Relaxed structures from a DFT study of Ni(PF3)4 adsorbed on Ni/Si-terminated NiSi(111)

They can include metastable forms and reference structures, such as a clean host or a free molecule. Learned potentials proposed many of the starting structures, and made any amorphous part.

A slab (F12Ni57P4Si64), relaxed in rev-vdW-DF2 with the first 68 atoms held:
137
Lattice="12.7812 0 0 -2.3901 12.0786 0 0 0 30" pbc="T T F"
Si 12.391 1.375 6
Si 5.402 4.395 6
Si 11.195 7.415 6
Si 4.207 10.434 6
Ni 7.761 0.351 6.214
Ni 0.773 3.371 6.214
Ni 6.566 6.391 6.214
Ni -0.422 9.41 6.214
Si 2.795 2.331 6.349
Si 8.588 5.351 6.349
Si 1.6 8.37 6.349
Si 7.393 11.39 6.349
Si 8.068 2.721 6.425
Si 1.08 5.741 6.425
Si 6.873 8.76 6.425
Si -0.115 11.78 6.425
Ni 10.09 1.681 6.56
Ni 3.102 4.701 6.56
Ni 8.895 7.721 6.56
Ni 1.907 10.74 6.56
Si 5.46 0.657 6.774
Si 11.253 3.677 6.774
Si 4.265 6.697 6.774
Si 10.058 9.716 6.774
Ni 4.741 2.824 7.511
Ni 10.534 5.844 7.511
Ni 3.546 8.863 7.511
Ni 9.339 11.883 7.511
Ni 1.213 1.257 7.78
Ni 7.007 4.277 7.78
Ni 0.018 7.296 7.78
Ni 5.811 10.316 7.78
Si 7.483 0.404 8.517
Si 0.494 3.424 8.517
Si 6.288 6.443 8.517
Si -0.701 9.463 8.517
Ni 8.646 2.4 8.731
Ni 1.658 5.42 8.731
Ni 7.451 8.439 8.731
Ni 0.463 11.459 8.731
Si 10.668 1.36 8.866
Si 3.16 1.75 8.942
Si 3.68 4.379 8.866
Si 8.953 4.77 8.942
Si 9.473 7.399 8.866
Si 1.965 7.789 8.942
Si 2.485 10.419 8.866
Si 7.758 10.809 8.942
Ni 5.182 0.71 9.077
Ni 10.975 3.73 9.077
Ni 3.987 6.749 9.077
Ni 9.78 9.769 9.077
Si 6.345 2.706 9.291
Si -0.643 5.725 9.291
Si 5.15 8.745 9.291
Si -1.838 11.765 9.291
Ni -0.167 1.853 10.028
Ni 5.627 4.873 10.028
Ni -1.362 7.892 10.028
Ni 4.432 10.912 10.028
Ni 9.087 0.286 10.296
Ni 2.099 3.305 10.296
Ni 7.892 6.325 10.296
Ni 0.903 9.345 10.296
Si 8.368 2.453 11.033
Si 1.38 5.472 11.033
Si 7.173 8.492 11.033
Si 0.185 11.512 11.033
Ni 3.727 1.424 11.228
Ni 9.518 4.442 11.223
Ni 2.531 7.462 11.226
Ni 8.325 10.482 11.228
Si 5.738 0.359 11.415
Si 11.529 3.378 11.417
Si 4.543 6.4 11.414
Si 10.336 9.419 11.415
Si 11.017 0.771 11.485
Si 4.032 3.791 11.483
Si 9.821 6.809 11.486
Si 2.834 9.827 11.488
Ni 6.051 2.739 11.573
Ni -0.939 5.759 11.569
Ni 4.856 8.779 11.572
Ni -2.133 11.798 11.572
Si 1.442 1.72 11.787
Si 7.233 4.742 11.791
Si 0.246 7.761 11.791
Si 6.038 10.781 11.791
Ni 7.678 0.89 12.54
Ni 0.686 3.909 12.536
Ni 6.482 6.928 12.539
Ni -0.504 9.946 12.538
Ni 9.936 2.327 12.854
Ni 2.948 5.347 12.851
Ni 8.739 8.366 12.853
Ni 1.752 11.381 12.854
Si 3.418 1.351 13.635
Si 9.208 4.383 13.625
Si 2.22 7.4 13.632
Si 8.014 10.418 13.633
Ni 11.496 0.455 13.714
Ni 4.51 3.475 13.717
Ni 10.298 6.5 13.717
Ni 3.311 9.516 13.722
Si 6.438 2.339 13.942
Si -0.561 5.357 13.933
Si 5.237 8.377 13.941
Si -1.749 11.393 13.939
Ni 1.047 1.601 13.976
Si 11.889 2.836 14.03
Ni 6.841 4.624 13.982
Si 4.899 5.854 14.022
Ni -0.146 7.642 13.981
Si 10.694 8.873 14.023
Ni 5.648 10.662 13.982
Si 3.706 11.893 14.02
Si 9.278 0.5 14.225
Si 2.292 3.511 14.196
Si 8.078 6.543 14.231
Si 1.09 9.56 14.236
F 9.65 2.667 16.895
F 1.528 5.165 16.966
F 9.687 5.042 17.128
F 12.241 0.756 17.415
F 1.6 1.82 17.476
F -0.292 6.596 17.548
P 10.144 3.759 17.926
P 0.439 5.314 18.104
P 0.23 1.843 18.259
Ni -0.701 3.666 18.723
F 8.919 3.677 18.922
F 1.355 6.031 19.174
F 0.659 0.913 19.464
P 11.91 3.769 20.813
F 11.234 5.034 21.47
F 11.088 2.656 21.571
F 0.434 3.727 21.695

A slab (F12Ni57P4Si64), relaxed in rev-vdW-DF2 with the first 68 atoms held:
137
Lattice="12.7812 0 0 -2.3901 12.0786 0 0 0 30" pbc="T T F"
Si 12.391 1.375 6
Si 5.402 4.395 6
Si 11.195 7.415 6
Si 4.207 10.434 6
Ni 7.761 0.351 6.214
Ni 0.773 3.371 6.214
Ni 6.566 6.391 6.214
Ni -0.422 9.41 6.214
Si 2.795 2.331 6.349
Si 8.588 5.351 6.349
Si 1.6 8.37 6.349
Si 7.393 11.39 6.349
Si 8.068 2.721 6.425
Si 1.08 5.741 6.425
Si 6.873 8.76 6.425
Si -0.115 11.78 6.425
Ni 10.09 1.681 6.56
Ni 3.102 4.701 6.56
Ni 8.895 7.721 6.56
Ni 1.907 10.74 6.56
Si 5.46 0.657 6.774
Si 11.253 3.677 6.774
Si 4.265 6.697 6.774
Si 10.058 9.716 6.774
Ni 4.741 2.824 7.511
Ni 10.534 5.844 7.511
Ni 3.546 8.863 7.511
Ni 9.339 11.883 7.511
Ni 1.213 1.257 7.78
Ni 7.007 4.277 7.78
Ni 0.018 7.296 7.78
Ni 5.811 10.316 7.78
Si 7.483 0.404 8.517
Si 0.494 3.424 8.517
Si 6.288 6.443 8.517
Si -0.701 9.463 8.517
Ni 8.646 2.4 8.731
Ni 1.658 5.42 8.731
Ni 7.451 8.439 8.731
Ni 0.463 11.459 8.731
Si 10.668 1.36 8.866
Si 3.16 1.75 8.942
Si 3.68 4.379 8.866
Si 8.953 4.77 8.942
Si 9.473 7.399 8.866
Si 1.965 7.789 8.942
Si 2.485 10.419 8.866
Si 7.758 10.809 8.942
Ni 5.182 0.71 9.077
Ni 10.975 3.73 9.077
Ni 3.987 6.749 9.077
Ni 9.78 9.769 9.077
Si 6.345 2.706 9.291
Si -0.643 5.725 9.291
Si 5.15 8.745 9.291
Si -1.838 11.765 9.291
Ni -0.167 1.853 10.028
Ni 5.627 4.873 10.028
Ni -1.362 7.892 10.028
Ni 4.432 10.912 10.028
Ni 9.087 0.286 10.296
Ni 2.099 3.305 10.296
Ni 7.892 6.325 10.296
Ni 0.903 9.345 10.296
Si 8.368 2.453 11.033
Si 1.38 5.472 11.033
Si 7.173 8.492 11.033
Si 0.185 11.512 11.033
Ni 3.726 1.423 11.227
Ni 9.519 4.443 11.228
Ni 2.531 7.463 11.228
Ni 8.325 10.482 11.223
Si 5.738 0.361 11.413
Si 11.532 3.381 11.415
Si 4.544 6.4 11.417
Si 10.336 9.419 11.415
Si 11.018 0.771 11.484
Si 4.028 3.791 11.489
Si 9.822 6.809 11.487
Si 2.832 9.831 11.484
Ni 6.049 2.741 11.57
Ni -0.938 5.76 11.572
Ni 4.855 8.78 11.569
Ni -2.132 11.799 11.572
Si 1.44 1.723 11.792
Si 7.232 4.743 11.792
Si 0.245 7.762 11.793
Si 6.038 10.782 11.79
Ni 7.677 0.892 12.538
Ni 0.69 3.91 12.54
Ni 6.483 6.932 12.544
Ni -0.505 9.949 12.539
Ni 9.935 2.327 12.854
Ni 2.946 5.349 12.856
Ni 8.74 8.366 12.855
Ni 1.75 11.388 12.854
Si 3.417 1.365 13.633
Si 9.209 4.38 13.634
Si 2.222 7.405 13.633
Si 8.014 10.419 13.625
Ni 11.497 0.459 13.714
Ni 4.505 3.483 13.722
Ni 10.302 6.498 13.721
Ni 3.31 9.521 13.713
Si 6.43 2.344 13.935
Si -0.553 5.359 13.941
Si 5.235 8.384 13.933
Si -1.752 11.396 13.942
Ni 1.05 1.604 13.983
Si 11.888 2.835 14.022
Ni 6.841 4.629 13.983
Si 4.899 5.86 14.025
Ni -0.145 7.646 13.984
Si 10.694 8.876 14.023
Ni 5.644 10.667 13.984
Si 3.705 11.898 14.013
Si 9.278 0.497 14.215
Si 2.286 3.524 14.234
Si 8.084 6.542 14.228
Si 1.091 9.566 14.234
F 6.936 8.45 17.002
F 8.405 10.333 16.96
F 7.396 1.561 17.186
F 3.718 8.9 17.258
F 2.891 11.143 17.284
F 9.751 1.349 17.524
P 7.289 9.71 17.89
P 3.864 10.216 18.116
P 8.401 0.851 18.178
Ni 5.762 10.909 18.683
F 8.254 8.98 18.909
F 8.328 1.914 19.346
F 2.851 9.831 19.268
P 5.88 10.766 20.776
F 5.667 9.363 21.465
F 7.221 11.171 21.501
F 4.882 11.606 21.662

A slab (F12Ni57P4Si64), relaxed in rev-vdW-DF2 with the first 68 atoms held:
137
Lattice="12.7812 0 0 -2.3901 12.0786 0 0 0 30" pbc="T T F"
Si 12.391 1.375 6
Si 5.402 4.395 6
Si 11.195 7.415 6
Si 4.207 10.434 6
Ni 7.761 0.351 6.214
Ni 0.773 3.371 6.214
Ni 6.566 6.391 6.214
Ni -0.422 9.41 6.214
Si 2.795 2.331 6.349
Si 8.588 5.351 6.349
Si 1.6 8.37 6.349
Si 7.393 11.39 6.349
Si 8.068 2.721 6.425
Si 1.08 5.741 6.425
Si 6.873 8.76 6.425
Si -0.115 11.78 6.425
Ni 10.09 1.681 6.56
Ni 3.102 4.701 6.56
Ni 8.895 7.721 6.56
Ni 1.907 10.74 6.56
Si 5.46 0.657 6.774
Si 11.253 3.677 6.774
Si 4.265 6.697 6.774
Si 10.058 9.716 6.774
Ni 4.741 2.824 7.511
Ni 10.534 5.844 7.511
Ni 3.546 8.863 7.511
Ni 9.339 11.883 7.511
Ni 1.213 1.257 7.78
Ni 7.007 4.277 7.78
Ni 0.018 7.296 7.78
Ni 5.811 10.316 7.78
Si 7.483 0.404 8.517
Si 0.494 3.424 8.517
Si 6.288 6.443 8.517
Si -0.701 9.463 8.517
Ni 8.646 2.4 8.731
Ni 1.658 5.42 8.731
Ni 7.451 8.439 8.731
Ni 0.463 11.459 8.731
Si 10.668 1.36 8.866
Si 3.16 1.75 8.942
Si 3.68 4.379 8.866
Si 8.953 4.77 8.942
Si 9.473 7.399 8.866
Si 1.965 7.789 8.942
Si 2.485 10.419 8.866
Si 7.758 10.809 8.942
Ni 5.182 0.71 9.077
Ni 10.975 3.73 9.077
Ni 3.987 6.749 9.077
Ni 9.78 9.769 9.077
Si 6.345 2.706 9.291
Si -0.643 5.725 9.291
Si 5.15 8.745 9.291
Si -1.838 11.765 9.291
Ni -0.167 1.853 10.028
Ni 5.627 4.873 10.028
Ni -1.362 7.892 10.028
Ni 4.432 10.912 10.028
Ni 9.087 0.286 10.296
Ni 2.099 3.305 10.296
Ni 7.892 6.325 10.296
Ni 0.903 9.345 10.296
Si 8.368 2.453 11.033
Si 1.38 5.472 11.033
Si 7.173 8.492 11.033
Si 0.185 11.512 11.033
Ni 3.726 1.424 11.225
Ni 9.519 4.443 11.226
Ni 2.532 7.461 11.221
Ni 8.325 10.482 11.225
Si 5.739 0.362 11.413
Si 11.532 3.381 11.415
Si 4.544 6.399 11.415
Si 10.339 9.42 11.416
Si 11.017 0.77 11.489
Si 4.028 3.79 11.489
Si 9.822 6.81 11.488
Si 2.833 9.829 11.486
Ni 6.051 2.741 11.573
Ni -0.937 5.761 11.572
Ni 4.855 8.78 11.571
Ni -2.132 11.799 11.57
Si 1.44 1.724 11.792
Si 7.233 4.743 11.792
Si 0.245 7.764 11.787
Si 6.039 10.782 11.79
Ni 7.677 0.891 12.541
Ni 0.69 3.91 12.541
Ni 6.483 6.93 12.541
Ni -0.504 9.952 12.55
Ni 1.75 11.387 12.849
Ni 9.934 2.329 12.855
Ni 2.946 5.349 12.854
Ni 8.737 8.368 12.853
Si 3.417 1.365 13.631
Si 9.209 4.386 13.63
Si 2.225 7.408 13.622
Si 8.015 10.426 13.63
Ni 11.496 0.464 13.723
Ni 4.507 3.483 13.723
Ni 10.299 6.502 13.721
Ni 3.315 9.524 13.717
Si 6.431 2.342 13.942
Si -0.556 5.361 13.94
Si 5.237 8.382 13.938
Si -1.748 11.406 13.936
Ni 1.05 1.612 13.983
Si 11.888 2.84 14.021
Ni 6.842 4.629 13.983
Si 4.898 5.861 14.024
Ni -0.146 7.646 13.972
Si 10.69 8.877 14.016
Ni 5.648 10.668 13.979
Si 3.701 11.896 14.014
Si 9.276 0.507 14.236
Si 2.288 3.529 14.239
Si 8.08 6.546 14.235
Si 1.099 9.563 14.244
F 1.158 11.951 16.886
F 1.958 6.691 16.956
F -0.801 10.614 17.189
F 4.544 8.614 17.346
F -0.315 7.286 17.408
F 4.213 10.979 17.448
P 0.559 10.928 17.932
P 1.118 7.48 18.038
P 3.767 9.676 18.219
Ni 1.747 9.374 18.688
F -0.006 11.988 18.959
F 1.034 6.327 19.116
F 4.801 9.768 19.411
P 1.562 9.411 20.78
F 0.142 9.187 21.432
F 2.373 8.369 21.642
F 1.965 10.718 21.564

A slab (F12Ni57P4Si64), relaxed in rev-vdW-DF2 with the first 68 atoms held:
137
Lattice="12.7812 0 0 -2.3901 12.0786 0 0 0 30" pbc="T T F"
Si 12.391 1.375 6
Si 5.402 4.395 6
Si 11.195 7.415 6
Si 4.207 10.434 6
Ni 7.761 0.351 6.214
Ni 0.773 3.371 6.214
Ni 6.566 6.391 6.214
Ni -0.422 9.41 6.214
Si 2.795 2.331 6.349
Si 8.588 5.351 6.349
Si 1.6 8.37 6.349
Si 7.393 11.39 6.349
Si 8.068 2.721 6.425
Si 1.08 5.741 6.425
Si 6.873 8.76 6.425
Si -0.115 11.78 6.425
Ni 10.09 1.681 6.56
Ni 3.102 4.701 6.56
Ni 8.895 7.721 6.56
Ni 1.907 10.74 6.56
Si 5.46 0.657 6.774
Si 11.253 3.677 6.774
Si 4.265 6.697 6.774
Si 10.058 9.716 6.774
Ni 4.741 2.824 7.511
Ni 10.534 5.844 7.511
Ni 3.546 8.863 7.511
Ni 9.339 11.883 7.511
Ni 1.213 1.257 7.78
Ni 7.007 4.277 7.78
Ni 0.018 7.296 7.78
Ni 5.811 10.316 7.78
Si 7.483 0.404 8.517
Si 0.494 3.424 8.517
Si 6.288 6.443 8.517
Si -0.701 9.463 8.517
Ni 8.646 2.4 8.731
Ni 1.658 5.42 8.731
Ni 7.451 8.439 8.731
Ni 0.463 11.459 8.731
Si 10.668 1.36 8.866
Si 3.16 1.75 8.942
Si 3.68 4.379 8.866
Si 8.953 4.77 8.942
Si 9.473 7.399 8.866
Si 1.965 7.789 8.942
Si 2.485 10.419 8.866
Si 7.758 10.809 8.942
Ni 5.182 0.71 9.077
Ni 10.975 3.73 9.077
Ni 3.987 6.749 9.077
Ni 9.78 9.769 9.077
Si 6.345 2.706 9.291
Si -0.643 5.725 9.291
Si 5.15 8.745 9.291
Si -1.838 11.765 9.291
Ni -0.167 1.853 10.028
Ni 5.627 4.873 10.028
Ni -1.362 7.892 10.028
Ni 4.432 10.912 10.028
Ni 9.087 0.286 10.296
Ni 2.099 3.305 10.296
Ni 7.892 6.325 10.296
Ni 0.903 9.345 10.296
Si 8.368 2.453 11.033
Si 1.38 5.472 11.033
Si 7.173 8.492 11.033
Si 0.185 11.512 11.033
Ni 3.726 1.423 11.227
Ni 9.519 4.443 11.227
Ni 2.532 7.462 11.222
Ni 8.324 10.482 11.227
Si 5.739 0.361 11.415
Si 11.532 3.381 11.416
Si 4.544 6.4 11.415
Si 10.336 9.421 11.412
Si 11.016 0.771 11.489
Si 4.029 3.789 11.488
Si 9.821 6.811 11.485
Si 2.835 9.83 11.483
Ni 6.051 2.74 11.572
Ni -0.938 5.76 11.57
Ni 4.857 8.779 11.572
Ni -2.134 11.8 11.571
Si 1.44 1.723 11.792
Si 7.233 4.743 11.793
Si 0.246 7.762 11.79
Si 6.038 10.782 11.792
Ni 7.678 0.891 12.541
Ni 0.69 3.912 12.543
Ni 6.484 6.929 12.54
Ni -0.506 9.951 12.538
Ni 9.934 2.329 12.856
Ni 2.947 5.346 12.854
Ni 8.739 8.368 12.854
Ni 1.751 11.386 12.854
Si 3.416 1.361 13.634
Si 9.21 4.386 13.632
Si 2.223 7.4 13.622
Si 8.015 10.424 13.633
Ni 11.494 0.463 13.723
Ni 4.508 3.48 13.722
Ni 10.299 6.501 13.716
Ni 3.315 9.519 13.712
Si 6.434 2.34 13.941
Si -0.558 5.362 13.936
Si 5.237 8.377 13.942
Si -1.753 11.402 13.936
Ni 1.049 1.608 13.983
Si 11.887 2.839 14.024
Ni 6.843 4.627 13.984
Si 4.9 5.857 14.022
Ni -0.147 7.646 13.982
Si 10.695 8.878 14.011
Ni 5.647 10.664 13.983
Si 3.705 11.894 14.023
Si 9.274 0.505 14.234
Si 2.29 3.523 14.231
Si 8.08 6.547 14.238
Si 1.095 9.555 14.215
F 2.829 7.452 16.947
F 1.286 5.631 17.018
F -0.469 10.88 17.136
F 10.877 6.191 17.315
F 10.115 8.457 17.33
F 1.884 10.593 17.429
P 1.695 6.884 17.891
P 0.532 10.155 18.121
P 11.077 7.512 18.154
Ni 0.223 8.155 18.677
F 2.635 6.128 18.913
F 10.076 7.17 19.329
F 0.521 11.243 19.267
P 0.371 8.062 20.771
F 0.123 6.684 21.499
F 1.736 8.44 21.465
F -0.585 8.957 21.649
